Relaxed surfaces of MnVO3 (Pnma)

Miller indices refer to the conventional cell with roughly a = 5.3 Å, b = 7.4 Å, c = 5.1 Å. A slab's termination, or an adsorbate's site, needn't be the most stable one. Unless it was free, the lattice is the bulk crystal's, which may come from another functional.

A (120) slab (16 Mn, 48 O and 16 V atoms, net moment 96 μB), relaxed in r2SCAN:
80
Lattice="5.0772 0 0 0 12.8109 0 0 0 27.695" pbc="T T F"
O 2.32 9.539 7.432
O 2.659 3.08 7.647
Mn 2.627 1.16 8.315
O 4.398 7.135 8.449
O 3.587 12.104 8.427
Mn 2.518 7.749 8.491
V 2.621 10.648 8.648
O 0.703 1.152 8.733
O 1.763 5.803 8.691
V 2.675 4.3 8.801
O 4.32 4.581 9.322
O 1.129 11.216 9.342
V 0.053 6.433 9.794
O 3.339 9.551 9.821
V 5.016 12.802 9.892
Mn 0.08 2.8 9.985
O 3.6 1.346 10.129
O 1.994 3.54 10.241
O 1.181 7.992 10.256
Mn 0.161 9.759 10.462
O 3.612 6.911 10.974
O 1.126 0.868 11.301
O 4.439 11.629 11.306
V 2.651 8.512 11.526
V 2.616 2.114 11.638
Mn 2.619 5.246 11.614
O 0.644 5.565 11.609
O 4.274 3.186 11.834
Mn 2.508 11.998 11.896
O 1.631 10.173 11.977
O 4.259 9.116 12.381
O 1.692 3.157 12.9
Mn 0.013 7.206 12.876
O 3.234 0.854 12.967
V 0.075 4.275 13.064
V 0.029 10.721 13.061
Mn 0.136 1.341 13.178
O 2.004 7.699 13.185
O 3.598 5.393 13.382
O 0.953 12.3 13.679
O 3.492 11.245 14.016
O 1.06 5.34 14.313
O 4.543 3.035 14.51
Mn 2.674 9.393 14.517
V 2.567 0.013 14.634
V 2.614 6.459 14.631
O 0.695 9.88 14.728
Mn 2.552 3.528 14.819
O 4.23 7.577 14.795
O 1.721 1.618 15.314
O 4.169 0.561 15.718
Mn 5.047 11.547 15.799
O 1.735 7.548 15.861
O 3.182 5.169 16.086
Mn 0.081 5.487 16.081
V 0.078 8.62 16.057
V 0.112 2.222 16.169
O 3.665 9.865 16.394
O 1.901 11.915 16.389
O 1.074 3.822 16.721
Mn 2.7 0.975 17.233
O 3.719 2.742 17.439
O 4.532 7.194 17.454
O 1.061 9.388 17.566
Mn 2.618 7.934 17.71
V 2.477 10.742 17.803
O 0.801 1.183 17.874
V 2.591 4.301 17.9
O 1.781 6.153 18.373
O 3.668 12.328 18.353
V 0.136 6.434 18.894
V 0.082 0.086 19.047
O 4.302 4.931 19.004
O 3.241 9.582 18.962
Mn 5.056 2.985 19.204
O 1.86 3.599 19.246
O 1.048 11.44 19.268
Mn 0.089 9.574 19.38
O 0.12 7.653 20.048
O 4.859 1.195 20.263

A (010) slab (8 Mn, 24 O and 8 V atoms, net moment 48 μB), relaxed in r2SCAN with the first 14 atoms held:
40
Lattice="5.0772 0 0 0 5.2342 0 0 0 27.9388" pbc="T T F"
V 0 0 11.428
V 2.539 2.617 11.428
O 3.478 1.03 11.884
O 4.138 3.647 11.884
O 0.611 0.256 13.274
Mn 5.012 2.343 13.274
O 1.928 2.874 13.274
Mn 2.604 4.96 13.274
O 3.478 1.03 14.664
O 4.138 3.647 14.664
V 0 0 15.12
V 2.539 2.617 15.12
O 0.939 1.587 15.576
O 1.599 4.204 15.576
O 3.493 1.085 7.286
O 4.122 3.702 7.286
V 4.895 0.007 7.814
V 2.721 2.624 7.814
O 1.026 1.363 8.135
O 1.512 3.98 8.135
Mn 2.35 0.217 9.46
Mn 0.188 2.834 9.46
O 3.229 2.389 9.575
O 4.387 5.006 9.575
O 0.96 1.56 10.928
O 1.579 4.177 10.928
Mn 2.505 0.334 16.828
Mn 0.034 2.951 16.828
O 3.144 2.365 17.032
O 4.472 4.982 17.032
O 0.819 1.867 18.366
O 1.719 4.485 18.366
V 0.036 0.143 18.837
V 2.503 2.76 18.837
O 3.518 1.281 19.684
O 4.098 3.898 19.684
Mn 0.057 2.379 20.375
Mn 2.481 4.996 20.375
O 0.788 0.595 20.602
O 1.75 3.212 20.602

A (121) slab (16 Mn, 48 O and 16 V atoms, net moment 96 μB), relaxed in r2SCAN:
80
Lattice="7.2921 0 0 -0.222 10.3758 0 0 0 24.5649" pbc="T T F"
O 6.456 9.255 7.295
O 3.229 1.457 7.37
O 7.175 3.402 7.434
O 3.972 6.687 7.352
O 2.083 4.769 7.621
Mn 1.843 2.685 8.102
V 0.181 4.958 8.207
O 0.153 6.772 8.212
Mn 5.558 7.712 8.215
V 3.589 5.378 8.337
Mn 5.456 2.786 8.406
O 1.589 9.836 8.405
V 3.625 0.229 8.493
Mn 1.89 7.863 8.536
V 7.013 10.318 8.457
O 5.517 0.821 8.618
O 5.352 4.861 8.6
O 3.907 8.768 9.04
O 3.356 3.425 9.336
O 0.704 1.623 9.473
O 3.008 6.25 9.743
O 0.423 4.491 9.993
O 6.716 9.478 10.056
O 3.419 0.901 10.196
O 5.647 2.751 10.488
O 5.61 7.105 10.584
Mn 1.637 0.104 10.827
V 3.71 7.906 10.845
O 1.672 8.323 10.751
Mn 5.458 0.369 10.888
Mn 5.836 5.064 10.876
V 0.179 2.702 11.003
V 3.741 2.755 10.969
V -0.106 7.883 11.126
Mn 1.977 5.206 11.265
O 1.91 2.952 11.67
O 4.062 4.487 11.803
O 7.116 1.08 11.993
O 4.257 9.306 11.99
O 0.474 6.343 12.129
O 3.283 6.863 12.436
O 4.155 1.751 12.572
O 6.792 3.9 12.575
O 6.987 8.719 12.761
O 1.847 10.255 12.895
Mn 1.78 8.001 13.3
V 3.864 5.323 13.439
V 0.238 0.076 13.596
V 3.8 0.129 13.561
Mn 5.813 2.462 13.677
Mn 2.342 2.727 13.738
V 0.047 5.301 13.72
Mn 5.213 8.143 13.688
O 2.085 4.884 13.814
O 5.439 6.102 13.981
O 5.624 0.08 14.077
O 0.56 1.93 14.369
O 4.333 3.729 14.509
O 3.334 8.716 14.572
O 0.75 6.956 14.822
O 3.275 1.208 15.092
O 0.401 9.781 15.229
O 7.142 4.439 15.525
O 5.754 2.01 15.947
Mn 1.867 5.344 16.029
O 5.697 8.346 15.965
V 0.355 2.602 16.072
V 4.036 2.889 16.108
Mn 5.815 0.045 16.159
O 2.169 3.37 16.16
V 0.168 7.828 16.227
Mn 5.491 5.494 16.349
O 3.604 6.435 16.353
V 3.576 8.248 16.357
Mn 2.136 0.146 16.463
O 1.674 8.438 16.944
O 3.875 9.805 17.131
O 0.75 1.374 17.194
O 7.077 6.52 17.213
O 4.593 3.951 17.27

A (140) slab (24 Mn, 72 O and 24 V atoms, net moment 144 μB), relaxed in r2SCAN:
120
Lattice="5.0772 0 0 0 22.2009 0 0 0 24.3315" pbc="T T F"
O 2.25 11.003 6.681
O 2.537 21.913 6.92
O 3.928 13.422 7.046
O 1.43 2.501 7.207
O 3.444 6.359 7.322
O 1.784 18.27 7.439
Mn 5.069 17.558 7.535
V 2.675 12.35 7.57
V 2.484 1.221 7.661
Mn 0.03 6.995 7.854
O 3.67 16.154 7.915
Mn 2.463 20.18 8.033
O 4.12 1.744 8.055
O 0.929 5.3 8.134
O 4.43 8.79 8.069
Mn 2.525 9.456 8.079
O 1.327 13.284 8.216
V 4.846 14.663 8.198
V 0.072 3.515 8.273
O 0.594 20.664 8.583
V 2.612 5.954 8.78
O 1.56 7.75 8.795
O 1.056 15.945 8.795
O 3.514 4.248 8.908
V 2.491 17.296 8.858
O 3.958 18.598 8.873
O 3.321 11.524 8.996
Mn 4.997 0.273 9.21
O 1.89 0.901 9.303
Mn 0.103 12.033 9.547
O 4.174 6.896 9.836
O 1.03 10.288 9.775
O 4.309 13.954 9.796
V 5.061 8.708 9.857
O 3.412 20.95 9.867
O 0.648 3.281 10.033
Mn 2.29 14.489 10.005
V 5.031 19.778 9.973
Mn 2.643 2.828 10.093
O 1.411 18.406 10.069
O 3.506 9.481 10.604
Mn 5.077 5.265 10.716
O 3.153 16.383 10.684
O 2.007 5.757 10.802
O 4.162 1.128 10.854
V 2.539 11.044 10.872
O 1.565 12.741 10.894
Mn 0.042 16.942 10.898
V 2.57 22.149 11.074
O 1.009 21.002 11.168
Mn 2.665 7.732 11.407
O 4.159 11.92 11.603
O 3.561 3.597 11.722
O 0.693 8.294 11.671
O 0.924 15.23 11.657
O 4.407 18.909 11.662
Mn 2.409 19.344 11.68
V 0.039 2.431 11.837
O 1.661 1.352 11.874
V 5.066 13.582 11.881
V 2.577 4.997 12.495
O 4.2 6.076 12.457
V 2.527 16.047 12.45
O 1.023 3.83 12.61
Mn 4.948 10.285 12.651
O 1.868 10.72 12.67
O 3.462 14.399 12.674
O 1.62 17.709 12.729
O 3.232 21.335 12.661
Mn 0.127 21.897 12.925
O 3.547 8.627 13.163
V 0.031 7.48 13.257
Mn 2.581 12.687 13.434
O 4.104 16.888 13.437
O 4.545 1.671 13.53
O 1.624 6.3 13.477
V 0.001 18.585 13.46
Mn 2.538 2.163 13.616
O 0.614 13.246 13.648
O 0.967 20.148 13.728
Mn 0.105 4.6 14.239
O 3.187 4.147 14.299
O 3.95 11.222 14.262
Mn 4.829 15.14 14.326
V 2.493 9.851 14.359
O 1.635 0.532 14.496
O 0.874 8.679 14.464
O 1.771 15.675 14.535
V 2.523 20.921 14.475
O 3.569 19.341 14.556
Mn 2.642 17.595 14.785
O 4.429 6.527 15.028
Mn 2.458 7.155 15.122
O 0.782 18.105 15.336
O 0.975 3.18 15.424
O 1.419 11.031 15.459
V 5.03 12.333 15.474
O 3.594 13.684 15.537
O 4.099 21.879 15.537
V 0.073 1.474 15.552
O 3.133 8.964 15.748
V 2.611 3.913 16.058
V 2.308 14.966 16.134
O 3.866 16.344 16.115
O 3.467 2.128 16.197
O 1.581 5.684 16.276
Mn 5.002 9.449 16.299
Mn 5.063 20.173 16.253
O 1.892 20.839 16.262
O 1.131 13.475 16.417
Mn 2.569 0.433 16.477
V 5.023 6.207 16.67
Mn 2.53 12.071 16.796
V 0.136 17.279 16.762
O 4.322 11.359 16.893
O 0.906 1.069 17.01
O 3.968 4.927 17.125
O 1.39 16.206 17.286
O 5.075 7.716 17.411
O 4.789 18.626 17.65
